Relaxed structures from a DFT study of the reaction Ru(EtCp)2* → Ru(EtCp)* + (EtCp)* on Ru(0001) precovered with 5.0 H per nm²

They can include metastable forms and reference structures, such as a clean host or a free molecule. Learned potentials proposed many of the starting structures, and made any amorphous part.

A slab (H8Ru100), relaxed in rev-vdW-DF2 with the first 50 atoms held:
108
Lattice="13.5531 0 0 -6.7765 11.7373 0 0 0 27.5" pbc="T T F"
Ru 0 1.565 6
Ru 2.711 1.565 6
Ru 5.421 1.565 6
Ru 8.132 1.565 6
Ru 10.842 1.565 6
Ru -1.355 3.912 6
Ru 1.355 3.912 6
Ru 4.066 3.912 6
Ru 6.777 3.912 6
Ru 9.487 3.912 6
Ru -2.711 6.26 6
Ru 0 6.26 6
Ru 2.711 6.26 6
Ru 5.421 6.26 6
Ru 8.132 6.26 6
Ru -4.066 8.607 6
Ru -1.355 8.607 6
Ru 1.355 8.607 6
Ru 4.066 8.607 6
Ru 6.776 8.607 6
Ru -5.421 10.955 6
Ru -2.711 10.955 6
Ru 0 10.955 6
Ru 2.711 10.955 6
Ru 5.421 10.955 6
Ru 1.355 0.782 8.138
Ru 4.066 0.782 8.138
Ru 6.777 0.782 8.138
Ru 9.487 0.782 8.138
Ru 12.198 0.782 8.138
Ru 0 3.13 8.138
Ru 2.711 3.13 8.138
Ru 5.421 3.13 8.138
Ru 8.132 3.13 8.138
Ru 10.843 3.13 8.138
Ru -1.355 5.477 8.138
Ru 1.355 5.477 8.138
Ru 4.066 5.477 8.138
Ru 6.777 5.477 8.138
Ru 9.487 5.477 8.138
Ru -2.711 7.825 8.138
Ru 0 7.825 8.138
Ru 2.711 7.825 8.138
Ru 5.421 7.825 8.138
Ru 8.132 7.825 8.138
Ru -4.066 10.172 8.138
Ru -1.355 10.172 8.138
Ru 1.355 10.172 8.138
Ru 4.066 10.172 8.138
Ru 6.777 10.172 8.138
Ru 0 1.565 10.267
Ru 2.712 1.562 10.273
Ru 5.425 1.563 10.278
Ru 8.133 1.563 10.279
Ru 10.84 1.562 10.272
Ru -1.353 3.916 10.259
Ru 1.351 3.915 10.263
Ru 4.067 3.907 10.257
Ru 6.777 3.916 10.267
Ru 9.489 3.909 10.265
Ru -2.712 6.26 10.27
Ru -0.002 6.255 10.265
Ru 2.709 6.26 10.268
Ru 5.424 6.256 10.271
Ru 8.128 6.258 10.27
Ru -4.067 8.609 10.275
Ru -1.356 8.611 10.273
Ru 1.353 8.614 10.266
Ru 4.065 8.61 10.281
Ru 6.782 8.609 10.27
Ru -5.417 10.954 10.265
Ru -2.716 10.952 10.261
Ru 0.002 10.953 10.268
Ru 2.713 10.957 10.251
Ru 5.42 10.951 10.276
Ru 1.345 0.761 12.332
Ru 12.211 0.787 12.332
Ru 10.87 3.136 12.344
Ru 4.073 5.478 12.343
Ru 6.791 5.486 12.338
Ru 9.484 5.486 12.33
Ru -2.732 7.825 12.332
Ru 2.706 7.818 12.346
Ru 8.144 7.81 12.333
Ru -4.066 10.169 12.333
Ru -1.367 10.182 12.345
Ru 1.369 10.181 12.346
Ru 4.052 0.76 12.352
Ru 6.783 0.759 12.357
Ru 9.5 0.762 12.355
Ru -0.018 3.101 12.353
Ru 2.714 3.13 12.364
Ru 5.42 3.142 12.371
Ru 8.139 3.143 12.374
Ru -1.397 5.477 12.358
Ru 1.364 5.476 12.389
Ru 0.003 7.833 12.371
Ru 5.439 7.814 12.377
Ru 4.056 10.195 12.354
Ru 6.79 10.184 12.351
H 4.046 2.354 13.43
H 6.778 2.375 13.419
H 9.516 2.364 13.414
H 1.35 3.893 13.427
H -0.02 6.272 13.416
H 4.076 7.019 13.429
H -0.002 9.397 13.429
H 5.446 9.399 13.415
